Relaxed structures: P-4m2 AlInP2(100) [zincblende (110)] on Cc Cu2GeSe3(010)

2 cells of AlInP2(100) on 1 of Cu2GeSe3(010), with [01-1] along [100]; the film is strained by −1.7% and −3.0% in the plane and +1.9% along its normal. The learned potential PET-MAD placed the film on the substrate, for up to three pairs of terminations. DFT then relaxed up to 6 Å on each side of the interface, with the rest of the substrate held and the rest of the film rigid, and the same atoms of each slab alone.

The interface (10 Al, 16 Cu, 8 Ge, 10 In, 20 P and 24 Se atoms), relaxed in r2SCAN+rVV10:
88
Lattice="6.7544 0 0 2.2289 6.4211 0 0 0 56" pbc="T T F"
Se 4.342 0.842 6.869
Se 2.066 3.983 6.964
Ge 4.053 3.005 7.634
Cu 8.474 6.187 7.761
Cu 3.401 0.118 8.963
Cu 7.79 3.293 9.04
Se 1.08 0.874 9.108
Se 5.524 4.112 9.072
Ge 6.646 0.155 11.009
Se 4.372 0.816 11.049
Cu 4.47 3.204 11.035
Se 2.186 4.075 11.033
Cu 3.364 0 13.046
Se 1.094 0.86 13.038
Se 5.472 4.036 13.037
Ge 7.739 3.352 13.063
Cu 6.667 0.034 14.952
Se 4.432 0.865 14.992
Cu 4.404 3.244 15.02
Se 2.169 4.075 14.98
Ge 3.247 0.141 16.91
Se 0.981 0.826 16.936
Cu 7.855 3.211 16.926
Se 5.585 4.07 16.934
Cu 6.741 0 18.938
Se 4.471 0.86 18.93
Se 2.095 4.036 18.928
Ge 4.362 3.352 18.954
Cu 3.29 0.034 20.844
Se 1.054 0.865 20.884
Cu 7.782 3.244 20.911
Se 5.546 4.075 20.871
Ge 6.624 0.141 22.801
Se 4.358 0.826 22.827
Cu 4.478 3.211 22.818
Se 2.208 4.07 22.826
Cu 3.348 0.006 24.824
Se 1.086 0.868 24.831
Ge 7.734 3.363 24.838
Se 5.471 4.044 24.808
Cu 6.642 0.03 26.747
Se 2.172 4.07 26.746
Se 4.416 0.877 26.77
Cu 4.405 3.251 26.785
Ge 3.366 0.106 28.736
Se 1.06 0.894 28.687
Cu 7.866 3.321 28.749
Se 5.57 4.091 28.712
P 2.198 4.115 30.512
P 4.528 0.957 30.579
Al 4.369 3.358 30.708
Al 8.959 6.42 30.696
In 7.864 3.329 32.615
In 3.305 0.071 32.657
P 0.917 0.822 32.697
P 5.442 3.989 32.708
Al 6.694 0.082 34.726
P 4.505 0.943 34.697
Al 4.425 3.297 34.731
P 2.244 4.156 34.712
In 3.323 0.086 36.759
P 0.927 0.799 36.759
In 7.814 3.297 36.759
P 5.419 4.009 36.759
Al 6.699 0.081 38.798
P 4.521 0.942 38.797
Al 4.436 3.292 38.798
P 2.259 4.152 38.797
In 3.323 0.086 40.836
P 0.927 0.799 40.836
In 7.814 3.297 40.836
P 5.419 4.009 40.836
Al 6.699 0.081 42.875
P 4.521 0.942 42.874
Al 4.436 3.292 42.875
P 2.259 4.152 42.874
In 3.314 0.065 44.877
P 0.912 0.772 44.928
In 7.805 3.276 44.877
P 5.404 3.982 44.928
P 4.506 0.925 46.939
P 2.243 4.136 46.939
Al 6.689 0.066 47.009
Al 4.426 3.277 47.009
In 7.48 3.04 48.566
In 5.218 6.251 48.566
P 0.754 0.656 49.153
P 5.246 3.866 49.153

The strained slab of P-4m2 AlInP2(100) [zincblende (110)] alone (10 Al, 10 In and 20 P atoms), relaxed in r2SCAN+rVV10:
40
Lattice="6.7544 0 0 2.2289 6.4211 0 0 0 32" pbc="T T F"
P 4.403 0.877 6.609
P 2.141 4.087 6.611
Al 4.114 3.08 7.306
Al 8.607 6.29 7.306
In 3.336 0.096 8.798
In 7.828 3.307 8.798
P 0.941 0.808 8.984
P 5.432 4.018 8.985
P 4.482 0.933 10.928
P 2.221 4.144 10.927
Al 6.669 0.076 10.991
Al 4.407 3.285 10.992
In 3.313 0.089 12.998
P 0.917 0.801 12.997
In 7.804 3.299 12.998
P 5.409 4.011 12.997
Al 6.689 0.084 15.037
P 4.511 0.944 15.036
Al 4.426 3.294 15.037
P 2.248 4.154 15.036
In 3.313 0.089 17.075
P 0.917 0.801 17.074
In 7.804 3.299 17.075
P 5.409 4.011 17.074
Al 6.689 0.084 19.114
P 4.511 0.944 19.113
Al 4.426 3.294 19.114
P 2.248 4.154 19.113
In 3.304 0.067 21.116
In 7.795 3.278 21.116
P 0.902 0.774 21.167
P 5.394 3.984 21.167
Al 6.679 0.068 23.248
P 4.496 0.928 23.177
Al 4.416 3.279 23.248
P 2.233 4.138 23.177
In 7.47 3.042 24.805
In 5.208 6.253 24.805
P 0.744 0.658 25.391
P 5.236 3.868 25.391

The interface (10 Al, 16 Cu, 8 Ge, 10 In, 20 P and 24 Se atoms), relaxed in r2SCAN+rVV10:
88
Lattice="6.7544 0 0 2.2289 6.4211 0 0 0 56" pbc="T T F"
Se 4.342 0.842 6.755
Se 2.066 3.983 6.85
Ge 4.053 3.005 7.52
Cu 8.474 6.187 7.648
Cu 3.401 0.118 8.849
Cu 7.79 3.293 8.926
Se 1.08 0.874 8.995
Se 5.524 4.112 8.958
Ge 6.646 0.155 10.895
Se 4.372 0.816 10.935
Cu 4.47 3.204 10.921
Se 2.186 4.075 10.92
Cu 3.364 0 12.932
Se 1.094 0.86 12.924
Ge 7.739 3.352 12.949
Se 5.472 4.036 12.923
Cu 6.667 0.034 14.839
Se 4.432 0.865 14.879
Cu 4.404 3.244 14.906
Se 2.169 4.075 14.866
Ge 3.247 0.141 16.796
Se 0.981 0.826 16.822
Cu 7.855 3.211 16.813
Se 5.585 4.07 16.821
Cu 6.741 0 18.824
Se 4.471 0.86 18.816
Ge 4.362 3.352 18.841
Se 2.095 4.036 18.814
Cu 3.29 0.034 20.73
Se 1.054 0.865 20.77
Cu 7.782 3.244 20.798
Se 5.546 4.075 20.758
Ge 6.624 0.141 22.688
Se 4.358 0.826 22.714
Cu 4.478 3.211 22.704
Se 2.208 4.07 22.712
Cu 3.385 0.036 24.75
Se 1.099 0.868 24.697
Ge 7.726 3.361 24.729
Se 5.475 4.071 24.665
Cu 6.639 0.001 26.567
Cu 4.371 3.254 26.59
Se 4.442 0.892 26.717
Se 2.153 4.058 26.655
Se 1.069 0.889 28.461
Se 5.563 4.101 28.479
Ge 3.339 0.086 28.659
Cu 7.835 3.302 28.678
P 1.975 3.949 30.608
P 4.339 0.816 30.657
In 4.358 3.346 30.679
In 8.951 6.4 30.667
Al 3.304 0.074 32.698
P 1.138 0.965 32.665
Al 7.852 3.323 32.674
P 5.652 4.154 32.676
In 6.717 0.086 34.712
P 4.318 0.801 34.716
In 4.448 3.304 34.716
P 2.053 4.011 34.732
Al 3.327 0.089 36.76
P 1.149 0.949 36.759
Al 7.819 3.299 36.76
P 5.641 4.16 36.759
In 6.705 0.094 38.798
P 4.31 0.806 38.798
In 4.442 3.305 38.798
P 2.047 4.017 38.798
Al 3.327 0.089 40.837
P 1.149 0.949 40.836
Al 7.819 3.299 40.837
P 5.641 4.16 40.836
In 6.705 0.094 42.875
P 4.31 0.806 42.875
In 4.442 3.305 42.875
P 2.047 4.017 42.875
Al 3.307 0.081 44.881
P 1.12 0.938 44.946
Al 7.799 3.291 44.881
P 5.612 4.148 44.946
P 4.333 0.812 46.889
P 2.07 4.023 46.889
In 6.729 0.102 47.076
In 4.466 3.312 47.076
Al 7.509 3.086 48.568
Al 5.246 6.296 48.568
P 1.045 0.885 49.266
P 5.537 4.095 49.266

The strained slab of P-4m2 AlInP2(100) [zincblende (110)] alone (10 Al, 10 In and 20 P atoms), relaxed in r2SCAN+rVV10:
40
Lattice="6.7544 0 0 2.2289 6.4211 0 0 0 32" pbc="T T F"
P 4.134 0.672 6.601
P 1.871 3.882 6.601
In 4.118 3.064 7.17
In 8.61 6.274 7.17
Al 3.323 0.09 8.745
Al 7.815 3.301 8.745
P 1.133 0.946 8.814
P 5.625 4.157 8.814
P 4.287 0.783 10.833
P 2.025 3.994 10.833
In 6.691 0.077 10.869
In 4.428 3.288 10.869
Al 3.321 0.092 12.887
P 1.143 0.952 12.886
Al 7.812 3.302 12.887
P 5.634 4.162 12.886
In 6.699 0.097 14.925
P 4.303 0.809 14.925
In 4.436 3.307 14.925
P 2.04 4.019 14.925
Al 3.321 0.092 16.964
P 1.143 0.952 16.963
Al 7.812 3.302 16.964
P 5.634 4.162 16.963
In 6.699 0.097 19.002
P 4.303 0.809 19.002
In 4.436 3.307 19.002
P 2.04 4.019 19.002
Al 3.3 0.083 21.008
Al 7.792 3.294 21.008
P 1.114 0.941 21.072
P 5.605 4.151 21.072
P 4.326 0.815 23.015
P 2.063 4.025 23.015
In 6.722 0.105 23.203
In 4.459 3.315 23.203
Al 7.502 3.088 24.695
Al 5.24 6.299 24.695
P 1.039 0.887 25.392
P 5.53 4.098 25.392
